Relaxed structures: P4/mmm FePt(001) on F-43m BeS(110)

9 cells of FePt(001) on 4 of BeS(110), with [130] along [1-1-1]; the film is strained by +3.0% and −2.9% in the plane and −0.1% along its normal. The learned potential PET-MAD placed the film on the substrate, for up to three pairs of terminations. DFT then relaxed up to 6 Å on each side of the interface, with the rest of the substrate held and the rest of the film rigid, and the same atoms of each slab alone.

The interface (44 Be, 36 Fe, 36 Pt and 44 S atoms), relaxed in r2SCAN+rVV10:
160
Lattice="6.8798 4.8647 0 -6.8798 4.8647 0 0 0 46.08" pbc="T T F"
S -1.723 3.59 7.077
S 1.717 3.59 7.077
S -1.723 8.455 7.077
S 1.717 8.455 7.077
Be -3.442 4.526 7.568
Be -0.002 4.526 7.568
Be 3.438 4.526 7.568
Be -0.002 9.39 7.568
Be -1.718 2.434 8.827
Be 1.722 2.434 8.827
Be -1.718 7.299 8.827
Be 1.722 7.299 8.827
S 0.002 1.22 8.885
S -3.438 6.085 8.885
S 0.002 6.085 8.885
S 3.441 6.085 8.885
S -1.72 3.641 10.583
S 1.72 3.641 10.583
Be -3.439 4.861 10.613
Be 0.001 4.861 10.613
Be 3.441 4.861 10.613
S -1.72 8.506 10.583
S 1.72 8.506 10.583
Be 0.001 9.726 10.613
S 0 1.216 12.306
Be -1.72 2.432 12.306
Be 1.72 2.432 12.306
S -3.44 6.081 12.306
S 0 6.081 12.306
S 3.44 6.081 12.306
Be -1.72 7.297 12.306
Be 1.72 7.297 12.306
Be 0 0 14.026
S -5.16 3.649 14.026
S -1.72 3.648 14.026
S 1.72 3.648 14.026
S 5.16 3.648 14.026
Be -3.44 4.865 14.026
Be 0 4.865 14.026
Be 3.44 4.865 14.026
S 0 1.216 15.746
Be -1.72 2.432 15.746
Be 1.72 2.432 15.746
S -3.44 6.081 15.746
S 0 6.081 15.746
S 3.44 6.081 15.746
Be -1.72 7.297 15.746
Be 1.72 7.297 15.746
Be 0 0 17.466
S -5.16 3.648 17.466
S -1.72 3.648 17.466
S 1.72 3.648 17.466
S 5.16 3.648 17.466
Be -3.44 4.865 17.466
Be 0 4.865 17.466
Be 3.44 4.865 17.466
S 0 1.216 19.186
Be -1.72 2.432 19.186
Be 1.72 2.432 19.186
S -3.44 6.081 19.186
S 0 6.081 19.186
S 3.44 6.081 19.186
Be -1.72 7.297 19.186
Be 1.72 7.297 19.186
S -1.739 3.656 20.886
S 1.722 3.684 20.874
Be 3.463 4.843 20.888
Be -3.448 4.875 20.904
Be -0.021 4.86 20.895
S -1.705 8.505 20.928
S 1.722 8.51 20.899
Be 0.01 9.714 20.916
S 0.026 1.289 22.597
Be -1.738 2.432 22.573
Be 1.742 2.492 22.555
S 3.463 6.021 22.606
S -3.452 6.126 22.603
S -0.007 6.054 22.608
Be 1.725 7.217 22.552
Be -1.684 7.325 22.686
S -1.61 3.562 24.332
Be -3.96 5.106 24.331
S 1.922 8.225 24.314
Be -0.269 5.08 24.435
S 1.852 3.476 24.486
Be 3.142 5.215 24.503
Be 0.266 1.002 24.62
S -1.478 8.344 24.562
Fe 2.051 1.49 26.121
Fe -0.149 2.841 26.07
Fe 3.611 3.503 26.129
Fe -2.438 4.732 26.108
Fe 5.15 5.566 26.078
Fe -0.945 6.726 26.142
Fe 2.895 7.047 26.067
Fe 0.531 9.003 26.051
Fe 1.361 5.055 26.167
Pt -2.104 2.666 27.842
Pt -4.38 4.301 27.774
Pt 0.961 7.016 27.835
Pt 0.179 1.05 27.92
Pt -0.564 4.822 27.903
Pt -2.88 6.482 27.921
Pt 3.262 5.363 27.971
Pt -1.332 8.62 28.012
Pt 1.709 3.216 28.089
Fe -2.508 4.538 29.741
Fe 2.864 7.332 29.738
Fe -0.26 2.931 29.779
Fe 3.66 3.484 29.811
Fe 1.296 5.185 29.781
Fe 5.174 5.692 29.784
Fe -4.764 6.103 29.768
Fe -0.915 6.704 29.771
Fe 0.636 8.879 29.755
Pt 0.195 1.056 31.614
Pt -2.098 2.678 31.614
Pt 1.724 3.218 31.614
Pt -4.391 4.299 31.614
Pt -0.569 4.84 31.614
Pt 3.253 5.38 31.614
Pt -2.862 6.461 31.614
Pt 0.96 7.002 31.614
Pt -1.333 8.623 31.614
Fe -0.187 2.948 33.467
Fe 3.635 3.488 33.467
Fe -2.48 4.569 33.467
Fe 1.342 5.11 33.467
Fe 5.164 5.651 33.467
Fe -4.773 6.191 33.467
Fe -0.951 6.731 33.467
Fe 2.871 7.272 33.467
Fe 0.578 8.894 33.467
Pt 0.195 1.056 35.321
Pt -2.098 2.678 35.321
Pt 1.724 3.218 35.321
Pt -4.391 4.299 35.321
Pt -0.569 4.84 35.321
Pt 3.253 5.38 35.321
Pt -2.862 6.461 35.321
Pt 0.96 7.002 35.321
Pt -1.333 8.623 35.321
Fe -0.187 2.948 37.175
Fe 3.635 3.488 37.175
Fe -2.48 4.569 37.175
Fe 1.342 5.11 37.175
Fe 5.164 5.651 37.175
Fe -4.773 6.191 37.175
Fe -0.951 6.731 37.175
Fe 2.871 7.272 37.175
Fe 0.578 8.894 37.175
Pt 0.195 1.056 39.029
Pt -2.098 2.678 39.029
Pt 1.724 3.218 39.029
Pt -4.391 4.299 39.029
Pt -0.569 4.84 39.029
Pt 3.253 5.38 39.029
Pt -2.862 6.461 39.029
Pt 0.96 7.002 39.029
Pt -1.333 8.623 39.029

The strained slab of P4/mmm FePt(001) alone (36 Fe and 36 Pt atoms), relaxed in r2SCAN+rVV10:
72
Lattice="6.8798 4.8647 0 -6.8798 4.8647 0 0 0 26.88" pbc="T T F"
Fe -0.009 3.198 7.003
Fe 3.813 3.738 7.003
Fe -2.302 4.819 7.003
Fe 1.52 5.36 7.003
Fe 5.342 5.901 7.003
Fe -4.595 6.441 7.003
Fe -0.773 6.982 7.003
Fe 3.049 7.522 7.003
Fe 0.756 9.144 7.003
Pt 0.373 1.306 8.805
Pt -1.92 2.928 8.805
Pt 1.902 3.468 8.805
Pt -4.213 4.549 8.805
Pt -0.391 5.09 8.805
Pt 3.431 5.63 8.805
Pt -2.685 6.711 8.805
Pt 1.138 7.252 8.805
Pt -1.156 8.874 8.805
Fe -0.009 3.198 10.671
Fe 3.813 3.739 10.671
Fe -2.302 4.82 10.671
Fe 1.52 5.36 10.671
Fe 5.342 5.901 10.671
Fe -4.596 6.441 10.671
Fe -0.774 6.982 10.671
Fe 3.049 7.522 10.671
Fe 0.755 9.144 10.671
Pt 0.373 1.306 12.513
Pt -1.92 2.928 12.513
Pt 1.902 3.469 12.513
Pt -4.213 4.55 12.513
Pt -0.391 5.09 12.513
Pt 3.431 5.631 12.513
Pt -2.685 6.712 12.513
Pt 1.137 7.252 12.513
Pt -1.156 8.874 12.513
Fe -0.009 3.198 14.367
Fe 3.813 3.739 14.367
Fe -2.302 4.82 14.367
Fe 1.52 5.36 14.367
Fe 5.342 5.901 14.367
Fe -4.596 6.441 14.367
Fe -0.774 6.982 14.367
Fe 3.048 7.523 14.367
Fe 0.755 9.144 14.367
Pt 0.373 1.306 16.221
Pt -1.92 2.928 16.221
Pt 1.902 3.469 16.221
Pt -4.213 4.55 16.221
Pt -0.391 5.09 16.221
Pt 3.431 5.631 16.221
Pt -2.685 6.712 16.221
Pt 1.137 7.252 16.221
Pt -1.156 8.874 16.221
Fe -0.009 3.198 18.074
Fe 3.813 3.739 18.074
Fe -2.302 4.82 18.074
Fe 1.52 5.36 18.074
Fe 5.342 5.901 18.074
Fe -4.596 6.441 18.074
Fe -0.774 6.982 18.074
Fe 3.048 7.523 18.074
Fe 0.755 9.144 18.074
Pt 0.373 1.306 19.928
Pt -1.92 2.928 19.928
Pt 1.902 3.469 19.928
Pt -4.213 4.55 19.928
Pt -0.391 5.09 19.928
Pt 3.431 5.631 19.928
Pt -2.685 6.712 19.928
Pt 1.137 7.252 19.928
Pt -1.156 8.874 19.928

The interface (44 Be, 36 Fe, 36 Pt and 44 S atoms), relaxed in r2SCAN+rVV10:
160
Lattice="6.8798 4.8647 0 -6.8798 4.8647 0 0 0 46.08" pbc="T T F"
S -1.723 3.59 6.85
S 1.717 3.59 6.85
S -1.723 8.455 6.85
S 1.717 8.455 6.85
Be -3.442 4.526 7.341
Be -0.002 4.526 7.341
Be 3.438 4.526 7.341
Be -0.002 9.39 7.341
Be -1.718 2.434 8.6
Be 1.722 2.434 8.6
Be -1.718 7.299 8.6
Be 1.722 7.299 8.6
S 0.002 1.22 8.658
S -3.438 6.085 8.658
S 0.002 6.085 8.658
S 3.441 6.085 8.658
S -1.72 3.641 10.356
S 1.72 3.641 10.356
Be -3.439 4.861 10.386
Be 0.001 4.861 10.386
Be 3.441 4.861 10.386
S -1.72 8.506 10.356
S 1.72 8.506 10.356
Be 0.001 9.726 10.386
S 0 1.216 12.079
Be -1.72 2.432 12.079
Be 1.72 2.432 12.079
S -3.44 6.081 12.079
S 0 6.081 12.079
S 3.44 6.081 12.079
Be -1.72 7.297 12.079
Be 1.72 7.297 12.079
Be 0 0 13.799
S -5.16 3.649 13.799
S -1.72 3.648 13.799
S 1.72 3.648 13.799
S 5.16 3.648 13.799
Be -3.44 4.865 13.799
Be 0 4.865 13.799
Be 3.44 4.865 13.799
S 0 1.216 15.519
Be -1.72 2.432 15.519
Be 1.72 2.432 15.519
S -3.44 6.081 15.519
S 0 6.081 15.519
S 3.44 6.081 15.519
Be -1.72 7.297 15.519
Be 1.72 7.297 15.519
Be 0 0 17.239
S -5.16 3.648 17.239
S -1.72 3.648 17.239
S 1.72 3.648 17.239
S 5.16 3.648 17.239
Be -3.44 4.865 17.239
Be 0 4.865 17.239
Be 3.44 4.865 17.239
S 0 1.216 18.959
Be -1.72 2.432 18.959
Be 1.72 2.432 18.959
S -3.44 6.081 18.959
S 0 6.081 18.959
S 3.44 6.081 18.959
Be -1.72 7.297 18.959
Be 1.72 7.297 18.959
S -1.724 3.654 20.668
S 1.723 3.654 20.673
Be -6.873 4.863 20.674
Be -3.445 4.864 20.679
Be 0 4.861 20.685
Be 3.445 4.855 20.669
S -1.709 8.516 20.666
S 1.72 8.509 20.672
S 0.004 1.246 22.382
Be -1.71 2.404 22.353
Be 1.738 2.418 22.367
S -3.432 6.104 22.386
S 0.004 6.066 22.423
S 3.439 6.082 22.387
Be -1.703 7.259 22.353
Be 1.718 7.255 22.367
S -1.783 3.644 24.027
S -5.175 3.712 23.965
S 5.172 3.664 23.987
Be 3.479 4.819 24.032
Be -0.008 9.717 24.039
S 1.698 3.638 24.089
Be -3.46 4.849 24.056
Be 0.002 4.839 24.142
Pt -2.509 1.942 26.214
Pt 1.312 2.463 26.2
Pt -3.294 5.719 26.242
Pt 0.527 6.256 26.209
Pt -0.24 0.343 26.338
Pt -4.852 3.549 26.303
Pt -1.017 4.123 26.255
Pt 2.806 4.699 26.251
Pt -1.774 7.877 26.273
Fe -0.611 2.272 28.023
Fe 3.179 2.776 28.023
Fe -2.928 3.837 28.025
Fe 0.852 4.388 28.007
Fe 4.661 4.947 28.003
Fe -5.192 5.495 28.012
Fe -1.35 6.012 28.014
Fe 2.468 6.553 28.01
Fe 0.125 8.132 28.045
Pt -0.253 0.339 29.827
Pt -3.297 5.745 29.847
Pt -2.535 1.96 29.879
Pt 1.282 2.502 29.872
Pt -4.834 3.586 29.866
Pt -1.015 4.126 29.88
Pt 2.799 4.663 29.863
Pt 0.528 6.283 29.872
Pt -1.78 7.911 29.862
Fe -0.628 2.231 31.706
Fe 3.194 2.772 31.706
Fe -2.922 3.853 31.706
Fe 0.9 4.393 31.706
Fe 4.723 4.934 31.706
Fe -5.215 5.474 31.706
Fe -1.393 6.015 31.706
Fe 2.429 6.555 31.706
Fe 0.136 8.177 31.706
Pt -0.246 0.339 33.56
Pt -2.539 1.961 33.56
Pt 1.283 2.501 33.56
Pt -4.833 3.582 33.56
Pt -1.011 4.123 33.56
Pt 2.811 4.663 33.56
Pt -3.304 5.744 33.56
Pt 0.518 6.285 33.56
Pt -1.775 7.906 33.56
Fe -0.628 2.231 35.414
Fe 3.194 2.772 35.414
Fe -2.922 3.853 35.414
Fe 0.9 4.393 35.414
Fe 4.723 4.934 35.414
Fe -5.215 5.474 35.414
Fe -1.393 6.015 35.414
Fe 2.429 6.555 35.414
Fe 0.136 8.177 35.414
Pt -0.246 0.339 37.267
Pt -2.539 1.961 37.267
Pt 1.283 2.501 37.267
Pt -4.833 3.582 37.267
Pt -1.011 4.123 37.267
Pt 2.811 4.663 37.267
Pt -3.304 5.744 37.267
Pt 0.518 6.285 37.267
Pt -1.775 7.906 37.267
Fe -0.628 2.231 39.121
Fe 3.194 2.772 39.121
Fe -2.922 3.853 39.121
Fe 0.9 4.393 39.121
Fe 4.723 4.934 39.121
Fe -5.215 5.474 39.121
Fe -1.393 6.015 39.121
Fe 2.429 6.555 39.121
Fe 0.136 8.177 39.121

The strained slab of P4/mmm FePt(001) alone (36 Fe and 36 Pt atoms), relaxed in r2SCAN+rVV10:
72
Lattice="6.8798 4.8647 0 -6.8798 4.8647 0 0 0 26.88" pbc="T T F"
Pt -0.216 0.315 7.053
Pt -2.509 1.937 7.053
Pt 1.313 2.477 7.053
Pt -4.802 3.558 7.053
Pt -0.98 4.099 7.053
Pt 2.842 4.639 7.053
Pt -3.273 5.72 7.053
Pt 0.549 6.261 7.053
Pt -1.745 7.882 7.053
Fe -0.598 2.207 8.797
Fe 3.224 2.747 8.797
Fe -2.891 3.828 8.797
Fe 0.931 4.369 8.797
Fe 4.753 4.909 8.797
Fe -5.184 5.45 8.797
Fe -1.362 5.99 8.797
Fe 2.46 6.531 8.797
Fe 0.167 8.153 8.797
Pt -0.215 0.315 10.678
Pt -2.509 1.936 10.678
Pt 1.313 2.477 10.678
Pt -4.802 3.558 10.678
Pt -0.98 4.099 10.678
Pt 2.842 4.639 10.678
Pt -3.273 5.72 10.678
Pt 0.549 6.261 10.678
Pt -1.744 7.882 10.678
Fe -0.598 2.207 12.513
Fe 3.224 2.747 12.513
Fe -2.891 3.828 12.513
Fe 0.931 4.369 12.513
Fe 4.753 4.909 12.513
Fe -5.184 5.45 12.513
Fe -1.362 5.99 12.513
Fe 2.46 6.531 12.513
Fe 0.167 8.152 12.513
Pt -0.215 0.315 14.367
Pt -2.509 1.936 14.367
Pt 1.313 2.477 14.367
Pt -4.802 3.558 14.367
Pt -0.98 4.098 14.367
Pt 2.842 4.639 14.367
Pt -3.273 5.72 14.367
Pt 0.549 6.261 14.367
Pt -1.744 7.882 14.367
Fe -0.598 2.207 16.221
Fe 3.224 2.747 16.221
Fe -2.891 3.828 16.221
Fe 0.931 4.369 16.221
Fe 4.753 4.909 16.221
Fe -5.184 5.45 16.221
Fe -1.362 5.99 16.221
Fe 2.46 6.531 16.221
Fe 0.167 8.152 16.221
Pt -0.215 0.315 18.074
Pt -2.509 1.936 18.074
Pt 1.313 2.477 18.074
Pt -4.802 3.558 18.074
Pt -0.98 4.098 18.074
Pt 2.842 4.639 18.074
Pt -3.273 5.72 18.074
Pt 0.549 6.261 18.074
Pt -1.744 7.882 18.074
Fe -0.598 2.207 19.928
Fe 3.224 2.747 19.928
Fe -2.891 3.828 19.928
Fe 0.931 4.369 19.928
Fe 4.753 4.909 19.928
Fe -5.184 5.45 19.928
Fe -1.362 5.99 19.928
Fe 2.46 6.531 19.928
Fe 0.167 8.152 19.928
